Relaxed point defects in N3Be12C9B3Si8Ge (P31m)

Each is one defect in a periodic cell, named by the atoms that it adds and removes. Nearby atoms may have rearranged, and its site needn't be the most stable one. Unless it was free, the lattice is the bulk crystal's, which may come from another functional.

One interstitial H atom (B18Be72C54Ge6HN18Si48, charge +1), loosely relaxed in r2SCAN:
217
Lattice="8.0678 4.658 0 0 9.3159 0 0 0 25.1724" pbc="T T T"
N 5.37 6.175 0.005
N 2.686 7.755 0.002
N 5.363 9.314 0.002
N 2.696 10.852 0.001
N 5.371 12.405 0.001
N 8.044 13.948 0.006
Be 1.949 3.06 0.426
Be 4.47 4.638 0.39
Be 1.81 6.239 0.397
Be 4.472 7.77 0.391
Be 1.804 9.311 0.391
Be 7.051 9.437 0.428
Be 4.478 10.863 0.386
Be 7.159 12.401 0.391
Be 6.987 5.89 0.472
Be 2.691 4.664 1.708
Be 0.007 6.216 1.709
Be 5.317 6.219 1.721
Be 8.058 7.747 1.652
Be 2.688 7.76 1.701
Be 0.039 9.265 1.722
Be 5.344 9.309 1.716
Be 2.701 10.836 1.715
Be 5.371 12.408 1.694
C 7.168 6.207 2.25
C 1.797 3.092 2.292
C 4.475 4.655 2.308
C 1.789 6.206 2.302
C 4.471 7.76 2.305
C 1.795 9.306 2.306
C 7.158 9.315 2.292
C 4.477 10.863 2.309
C 7.171 12.413 2.307
Be 0.9 1.552 2.917
Be 3.586 3.101 2.936
Be 0.888 4.644 2.922
Be 6.266 4.643 2.92
Be 3.568 6.21 2.947
Be 0.905 7.749 2.949
Be 6.271 7.767 2.917
Be 3.579 9.307 2.948
Be 6.269 10.867 2.935
Be 7.168 6.201 4.149
Be 1.794 3.096 4.159
Be 4.475 4.65 4.171
Be 1.786 6.194 4.175
Be 4.478 7.754 4.173
Be 1.786 9.306 4.176
Be 7.162 9.31 4.161
Be 4.478 10.858 4.175
Be 7.169 12.412 4.169
B 0.879 1.533 4.907
B 3.569 3.134 4.92
B 0.923 4.655 4.913
B 6.306 4.664 4.908
B 3.569 6.19 4.922
B 0.88 7.79 4.922
B 6.261 7.789 4.908
B 3.614 9.316 4.922
B 6.261 10.848 4.919
Ge 2.684 1.555 5.824
Ge 5.38 3.108 5.823
Si 2.687 4.659 5.775
Si 8.066 4.662 5.772
Ge 5.378 6.212 5.824
Ge 2.689 7.763 5.83
Ge 8.067 7.762 5.824
Si 5.38 9.317 5.773
Ge 8.064 10.867 5.827
C 2.686 4.664 7.709
C 8.066 4.665 7.707
C 5.378 9.321 7.707
C 2.692 1.558 7.809
C 5.378 3.108 7.807
C 0.005 6.215 7.811
C 5.383 6.216 7.808
C 2.688 7.764 7.812
C 8.066 7.764 7.809
Si 0.893 1.543 8.38
Si 3.578 3.12 8.381
Si 0.905 4.656 8.382
Si 6.285 4.657 8.379
Si 3.582 6.201 8.38
Si 0.889 7.778 8.382
Si 6.267 7.777 8.382
Si 3.595 9.315 8.381
Si 6.272 10.859 8.378
C 0.892 1.546 10.278
C 3.583 3.11 10.28
C 0.901 4.657 10.281
C 6.28 4.658 10.279
C 3.582 6.204 10.278
C 0.893 7.769 10.281
C 6.272 7.768 10.281
C 3.591 9.316 10.28
C 6.271 10.862 10.278
Si 0 0.003 10.901
Si 2.689 1.556 10.892
Si 0.002 3.107 10.893
Si 5.381 3.108 10.892
Si 2.69 4.661 10.9
Si 0 6.214 10.892
Si 5.379 6.214 10.892
Si 2.691 7.766 10.892
Si 5.379 9.319 10.9
N 0.003 0.009 12.645
N 2.693 1.562 12.64
N 0.003 3.114 12.64
N 5.382 3.114 12.639
N 2.692 4.666 12.645
N 0.003 6.219 12.64
N 5.382 6.22 12.639
N 2.692 7.772 12.639
N 5.382 9.325 12.645
Be 0.897 1.554 13.028
Be 3.587 3.107 13.028
Be 0.897 4.659 13.028
Be 6.276 4.66 13.028
Be 3.587 6.212 13.027
Be 0.897 7.765 13.028
Be 6.276 7.765 13.028
Be 3.587 9.317 13.028
Be 6.276 10.87 13.028
Be 0.002 0.004 14.331
Be 2.691 1.556 14.33
Be 0.002 3.109 14.33
Be 5.38 3.109 14.33
Be 2.691 4.662 14.331
Be 0.002 6.214 14.33
Be 5.38 6.214 14.329
Be 2.691 7.767 14.329
Be 5.38 9.319 14.332
C 0.898 1.556 14.949
C 3.587 3.108 14.949
C 0.897 4.66 14.949
C 6.276 4.661 14.948
C 3.587 6.213 14.947
C 0.898 7.766 14.948
C 6.277 7.765 14.949
C 3.587 9.318 14.948
C 6.277 10.872 14.948
Be 1.793 3.105 15.555
Be 4.484 4.658 15.555
Be 1.793 6.211 15.554
Be 7.172 6.211 15.555
Be 4.482 7.762 15.555
Be 1.793 9.315 15.555
Be 7.173 9.316 15.555
Be 4.482 10.869 15.555
Be 7.172 12.421 15.555
Be 0.898 1.556 16.805
Be 3.588 3.109 16.805
Be 0.898 4.661 16.805
Be 6.277 4.662 16.804
Be 3.588 6.214 16.803
Be 0.898 7.767 16.803
Be 6.276 7.766 16.805
Be 3.587 9.319 16.804
Be 6.276 10.873 16.805
B 1.793 3.103 17.578
B 4.484 4.656 17.576
B 1.793 6.209 17.574
B 7.172 6.208 17.577
B 4.481 7.76 17.577
B 1.792 9.313 17.577
B 7.171 9.314 17.578
B 4.482 10.866 17.574
B 7.171 12.421 17.577
Si -0.001 3.101 18.387
Si 2.691 4.657 18.385
Si 0.001 6.21 18.385
Si 5.379 6.208 18.39
Si 2.688 7.76 18.39
Si -0.001 9.314 18.39
Si 5.375 9.313 18.387
Si 2.691 10.862 18.388
Si 5.378 12.417 18.388
C 0.001 3.104 20.297
C 2.692 4.656 20.291
C -0.001 6.209 20.289
C 5.379 6.208 20.301
C 2.686 7.753 20.299
C 0 9.314 20.302
C 5.376 9.308 20.293
C 2.687 10.863 20.294
C 5.379 12.416 20.296
Si 1.802 3.107 20.884
Si 4.484 4.656 20.893
Si 1.79 6.205 20.899
Si 7.173 6.212 20.893
Si 4.479 7.762 20.9
Si 1.795 9.311 20.898
Si 7.168 9.324 20.884
Si 4.482 10.865 20.892
Si 7.173 12.42 20.894
C 1.812 3.105 22.788
C 4.489 4.656 22.802
C 1.792 6.215 22.813
C 7.177 6.224 22.828
C 4.488 7.762 22.815
C 1.788 9.312 22.813
C 7.163 9.325 22.788
C 4.481 10.873 22.802
C 7.173 12.43 22.803
Si 0.015 3.123 23.334
Si 2.702 4.66 23.404
Si 8.066 4.656 23.416
Si 5.375 6.204 23.416
Si 2.693 7.76 23.417
Si 5.373 9.318 23.411
Si 2.69 10.859 23.41
Si 8.059 10.875 23.403
Si 5.381 12.416 23.418
N 0.145 3.346 25.117
H 0.652 4.246 25.073
N 2.708 4.643 25.17
N 8.047 10.874 25.169

One interstitial H atom (B18Be72C54Ge6HN18Si48, charge -1), loosely relaxed in r2SCAN:
217
Lattice="8.0678 4.658 0 0 9.3159 0 0 0 25.1724" pbc="T T T"
N 2.686 4.65 0
N 5.38 6.196 0.008
N 2.683 7.75 0.009
N 8.066 7.756 0
N 5.381 9.309 0.009
N 2.685 10.865 0.007
N 8.065 10.86 0
N 5.379 12.419 0.007
N 8.058 13.966 0.008
Be 1.793 3.105 0.376
Be 4.486 4.657 0.377
Be 1.792 6.21 0.377
Be 7.169 6.207 0.376
Be 4.484 7.759 0.373
Be 1.789 9.315 0.373
Be 7.172 9.316 0.376
Be 4.484 10.872 0.374
Be 7.169 12.424 0.377
Be -0.001 3.103 1.683
Be 5.378 3.104 1.686
Be 2.689 4.655 1.683
Be -0.001 6.208 1.683
Be 5.379 6.207 1.686
Be 2.688 7.761 1.686
Be 5.378 9.314 1.686
Be 2.689 10.866 1.685
Be 8.066 13.971 1.687
C 1.792 3.105 2.308
C 4.482 4.657 2.311
C 1.791 6.21 2.31
C 7.171 6.211 2.311
C 4.482 7.762 2.309
C 1.793 9.315 2.31
C 7.173 9.315 2.31
C 4.482 10.869 2.311
C 7.171 12.419 2.31
Be 0.897 1.556 2.918
Be 3.586 3.108 2.919
Be 0.897 4.661 2.919
Be 6.276 4.661 2.92
Be 3.587 6.213 2.918
Be 0.897 7.766 2.919
Be 6.276 7.766 2.919
Be 3.587 9.319 2.919
Be 6.276 10.871 2.918
Be 1.793 3.104 4.15
Be 4.479 4.655 4.154
Be 1.793 6.205 4.154
Be 7.172 6.206 4.154
Be 4.483 7.762 4.15
Be 1.791 9.313 4.153
Be 7.17 9.313 4.153
Be 4.483 10.864 4.154
Be 7.172 12.419 4.151
B 0.886 1.537 4.924
B 3.572 3.139 4.924
B 0.929 4.664 4.925
B 6.308 4.665 4.924
B 3.575 6.195 4.924
B 0.883 7.797 4.924
B 6.261 7.798 4.924
B 3.618 9.322 4.925
B 6.264 10.852 4.924
Si 0.003 0.008 5.769
Ge 2.69 1.56 5.82
Ge 0.004 3.111 5.82
Ge 5.383 3.112 5.82
Si 2.692 4.666 5.77
Ge 0.001 6.218 5.82
Ge 5.379 6.218 5.82
Ge 2.693 7.769 5.82
Si 5.381 9.324 5.77
C 0.002 0.006 7.714
C 2.691 4.664 7.715
C 5.38 9.322 7.715
C 2.691 1.562 7.815
C 0.005 3.115 7.815
C 5.383 3.115 7.814
C 0.001 6.221 7.815
C 5.38 6.221 7.814
C 2.694 7.773 7.815
Si 0.891 1.546 8.379
Si 3.584 3.119 8.381
Si 0.909 4.665 8.381
Si 6.287 4.665 8.38
Si 3.58 6.204 8.38
Si 0.895 7.778 8.381
Si 6.273 7.778 8.381
Si 3.599 9.323 8.382
Si 6.269 10.862 8.38
C 0.893 1.547 10.281
C 3.584 3.111 10.283
C 0.903 4.66 10.283
C 6.282 4.66 10.283
C 3.582 6.206 10.281
C 0.895 7.77 10.283
C 6.273 7.77 10.283
C 3.592 9.318 10.284
C 6.271 10.863 10.281
Si 0.001 0.004 10.906
Si 2.689 1.558 10.898
Si 0.003 3.109 10.897
Si 5.382 3.11 10.898
Si 2.691 4.662 10.906
Si 0 6.216 10.897
Si 5.379 6.216 10.898
Si 2.692 7.767 10.898
Si 5.38 9.32 10.907
N 0.002 0.009 12.648
N 2.693 1.562 12.643
N 0.002 3.112 12.64
N 5.382 3.115 12.642
N 2.695 4.667 12.646
N 0.002 6.221 12.64
N 5.382 6.219 12.642
N 2.692 7.772 12.643
N 5.382 9.325 12.649
Be 0.896 1.553 13.041
Be 3.587 3.107 13.042
Be 0.897 4.659 13.041
Be 6.276 4.659 13.042
Be 3.587 6.211 13.041
Be 0.896 7.765 13.042
Be 6.275 7.763 13.042
Be 3.586 9.317 13.043
Be 6.275 10.871 13.041
Be 0.001 0.003 14.343
Be 2.691 1.555 14.341
Be 0.001 3.107 14.337
Be 5.38 3.109 14.341
Be 2.692 4.661 14.339
Be 0.001 6.214 14.337
Be 5.38 6.213 14.341
Be 2.691 7.767 14.341
Be 5.379 9.319 14.343
C 0.896 1.553 14.945
C 3.587 3.107 14.945
C 0.896 4.658 14.931
C 6.275 4.659 14.95
C 3.587 6.211 14.945
C 0.896 7.764 14.945
C 6.276 7.762 14.945
C 3.586 9.317 14.946
C 6.276 10.871 14.945
Be 1.791 3.106 15.563
Be 4.485 4.657 15.573
Be 1.791 6.207 15.564
Be 7.17 6.208 15.573
Be 4.482 7.761 15.57
Be 1.792 9.315 15.57
Be 7.174 9.315 15.564
Be 4.483 10.869 15.57
Be 7.17 12.421 15.573
Be 0.893 1.553 16.82
Be 3.59 3.11 16.82
Be 0.896 4.659 16.796
Be 6.275 4.66 16.834
Be 3.59 6.21 16.82
Be 0.893 7.767 16.82
Be 6.276 7.76 16.821
Be 3.586 9.318 16.822
Be 6.276 10.875 16.82
B 1.786 3.109 17.553
B 4.482 4.653 17.583
B 1.787 6.199 17.554
B 7.169 6.204 17.583
B 4.481 7.759 17.567
B 1.791 9.312 17.567
B 7.179 9.311 17.554
B 4.482 10.866 17.565
B 7.17 12.418 17.582
Si 2.682 1.561 18.383
Si -0.001 3.102 18.396
Si 2.684 4.653 18.395
Si 0 6.203 18.395
Si 5.373 6.212 18.422
Si 2.681 7.748 18.383
Si 0.005 9.31 18.423
Si 5.39 9.312 18.383
Si 5.375 12.411 18.423
C 2.658 1.598 20.243
C 2.658 7.706 20.246
C 5.433 9.31 20.244
C 2.683 4.653 20.293
C 0.004 6.197 20.294
C 5.36 6.226 20.312
C 8.066 7.761 20.295
C 0.023 9.306 20.314
C 5.367 12.399 20.315
Si 1.79 3.108 20.891
Si 4.486 4.656 20.901
Si 1.791 6.203 20.896
Si 7.166 6.202 20.898
Si 4.421 7.859 20.937
Si 1.908 9.31 20.935
Si 7.172 9.315 20.893
Si 4.424 10.768 20.931
Si 7.17 12.421 20.898
H 3.585 9.31 21.473
C 1.795 3.106 22.806
C 4.482 4.655 22.813
C 1.79 6.211 22.81
C 7.168 6.21 22.809
C 4.493 7.749 22.842
C 1.775 9.309 22.84
C 7.171 9.311 22.808
C 4.487 10.882 22.836
C 7.175 12.421 22.812
Si 2.69 4.656 23.414
Si 8.059 4.657 23.421
Si 5.378 6.201 23.421
Si 2.693 7.759 23.425
Si 8.066 7.753 23.414
Si 5.374 9.314 23.425
Si 2.686 10.86 23.423
Si 8.063 10.863 23.415
Si 5.384 12.423 23.42

One interstitial H atom (B18Be72C54Ge6HN18Si48, atomic moments summing to 0.7 μB), loosely relaxed in r2SCAN:
217
Lattice="8.0678 4.658 0 0 9.3159 0 0 0 25.1724" pbc="T T T"
N 2.69 4.652 0.012
N 5.378 6.203 0.009
N 2.687 7.757 0.01
N 8.065 7.756 0.01
N 5.377 9.311 0.01
N 2.688 10.863 0.01
N 8.064 10.865 0.011
N 5.377 12.417 0.008
N 8.064 13.968 0.009
Be 1.793 3.106 0.391
Be 4.484 4.66 0.391
Be 1.793 6.213 0.391
Be 7.172 6.212 0.391
Be 4.483 7.765 0.389
Be 1.794 9.318 0.389
Be 7.172 9.318 0.391
Be 4.483 10.871 0.389
Be 7.172 12.423 0.391
Be 0 0 1.693
Be 2.689 1.553 1.693
Be 0 3.105 1.693
Be 5.379 3.105 1.693
Be 2.69 4.658 1.694
Be 0 6.211 1.694
Be 5.379 6.21 1.693
Be 2.689 7.763 1.693
Be 5.378 9.316 1.693
C 1.793 3.106 2.31
C 4.484 4.659 2.312
C 1.793 6.213 2.312
C 7.171 6.212 2.312
C 4.482 7.764 2.309
C 1.794 9.317 2.311
C 7.173 9.317 2.311
C 4.482 10.871 2.311
C 7.171 12.422 2.31
Be 0.898 1.557 2.923
Be 3.588 3.11 2.924
Be 0.898 4.662 2.923
Be 6.277 4.662 2.924
Be 3.588 6.215 2.923
Be 0.898 7.768 2.923
Be 6.277 7.768 2.923
Be 3.588 9.321 2.923
Be 6.276 10.873 2.923
Be 1.795 3.107 4.152
Be 4.482 4.658 4.155
Be 1.794 6.209 4.155
Be 7.173 6.209 4.155
Be 4.484 7.765 4.152
Be 1.792 9.316 4.154
Be 7.171 9.316 4.154
Be 4.484 10.867 4.155
Be 7.174 12.424 4.152
B 0.886 1.537 4.922
B 3.572 3.14 4.923
B 0.93 4.665 4.923
B 6.308 4.665 4.923
B 3.575 6.195 4.922
B 0.883 7.798 4.923
B 6.262 7.797 4.923
B 3.619 9.323 4.923
B 6.265 10.853 4.922
Si 0.002 0.005 5.775
Ge 2.69 1.556 5.824
Ge 0.003 3.108 5.823
Ge 5.381 3.108 5.824
Si 2.691 4.663 5.774
Ge 0 6.215 5.823
Ge 5.379 6.215 5.824
Ge 2.692 7.766 5.824
Si 5.38 9.321 5.774
C 0.003 0.002 7.713
C 2.692 4.66 7.712
C 5.381 9.318 7.713
C 2.689 1.56 7.813
C 0.005 3.113 7.813
C 5.384 3.113 7.813
C 0 6.218 7.813
C 5.378 6.218 7.813
C 2.695 7.772 7.813
Si 0.889 1.544 8.376
Si 3.584 3.116 8.378
Si 0.91 4.664 8.377
Si 6.288 4.664 8.377
Si 3.579 6.202 8.376
Si 0.895 7.774 8.377
Si 6.274 7.774 8.378
Si 3.599 9.322 8.378
Si 6.268 10.859 8.375
C 0.892 1.544 10.277
C 3.584 3.108 10.279
C 0.903 4.657 10.277
C 6.281 4.657 10.278
C 3.582 6.202 10.277
C 0.894 7.766 10.279
C 6.273 7.766 10.279
C 3.592 9.315 10.28
C 6.271 10.861 10.276
Si 0.001 0 10.896
Si 2.689 1.555 10.888
Si 0.003 3.107 10.887
Si 5.381 3.106 10.888
Si 2.69 4.658 10.895
Si 0 6.212 10.887
Si 5.378 6.212 10.888
Si 2.691 7.764 10.888
Si 5.38 9.316 10.897
N 0 0.005 12.641
N 2.69 1.561 12.634
N 0.004 3.112 12.633
N 5.382 3.112 12.635
N 2.69 4.663 12.639
N 0.004 6.214 12.633
N 5.383 6.214 12.635
N 2.69 7.766 12.634
N 5.384 9.321 12.639
Be 0.894 1.553 13.024
Be 3.583 3.106 13.025
Be 0.896 4.654 13.025
Be 6.275 4.655 13.021
Be 3.583 6.204 13.024
Be 0.894 7.756 13.025
Be 6.279 7.76 13.024
Be 3.586 9.313 13.027
Be 6.279 10.865 13.024
Be 2.687 1.556 14.322
Be 0.002 3.105 14.324
Be 5.382 3.108 14.324
Be 2.689 4.656 14.326
Be 8.062 4.656 14.325
Be 0.001 6.208 14.325
Be 5.383 6.202 14.322
Be 2.687 7.756 14.322
Be 5.386 9.314 14.324
C 0.892 1.556 14.936
C 3.583 3.107 14.938
C 0.895 4.654 14.946
C 6.274 4.655 14.947
C 3.583 6.202 14.936
C 0.892 7.755 14.936
C 6.282 7.759 14.936
C 3.585 9.313 14.919
C 6.28 10.867 14.938
Be 4.491 7.736 15.537
Be 1.769 9.309 15.537
Be 4.491 10.88 15.538
Be 1.79 3.101 15.562
Be 4.477 4.652 15.558
Be 1.79 6.203 15.565
Be 7.171 6.208 15.557
Be 7.173 9.311 15.562
Be 7.172 12.411 15.558
Be 3.581 9.304 16.71
Be 0.898 1.552 16.8
Be 3.568 3.093 16.806
Be 0.89 4.641 16.808
Be 6.27 4.645 16.809
Be 3.569 6.201 16.802
Be 0.899 7.741 16.803
Be 6.277 7.762 16.799
Be 6.277 10.845 16.806
B 4.493 7.739 17.504
B 1.77 9.312 17.506
B 4.489 10.877 17.519
B 1.804 3.083 17.591
B 4.48 4.653 17.579
B 1.803 6.227 17.592
B 7.172 6.209 17.58
B 7.148 9.314 17.591
B 7.169 12.416 17.578
Si 0.008 3.121 18.412
Si 2.686 4.671 18.412
Si 0.011 6.215 18.412
Si 5.376 6.229 18.4
Si 0.016 9.323 18.4
Si 5.259 9.323 18.441
Si 2.75 10.774 18.438
Si 5.375 12.416 18.402
Si 2.777 7.917 18.459
H 3.579 9.294 19.029
C 2.68 1.566 20.336
C 0 3.105 20.311
C 2.687 4.655 20.312
C -0.001 6.207 20.312
C 5.376 6.209 20.302
C 2.678 7.743 20.344
C 0 9.311 20.302
C 5.396 9.314 20.337
C 5.378 12.419 20.303
Si 1.792 3.108 20.923
Si 4.482 4.658 20.913
Si 1.789 6.204 20.925
Si 7.172 6.211 20.911
Si 4.482 7.764 20.933
Si 1.792 9.316 20.932
Si 7.175 9.318 20.924
Si 4.483 10.869 20.93
Si 7.171 12.421 20.914
C 1.79 3.112 22.826
C 4.482 4.662 22.818
C 1.792 6.207 22.827
C 7.173 6.213 22.816
C 4.483 7.763 22.83
C 1.791 9.32 22.83
C 7.177 9.319 22.826
C 4.485 10.872 22.829
C 7.172 12.423 22.819
Si 2.688 1.555 23.434
Si -0.001 3.106 23.434
Si 5.378 3.107 23.431
Si 2.687 4.656 23.436
Si 8.066 4.657 23.433
Si 0.001 6.209 23.436
Si 5.38 6.209 23.432
Si 2.686 7.76 23.434
Si 5.381 9.314 23.434
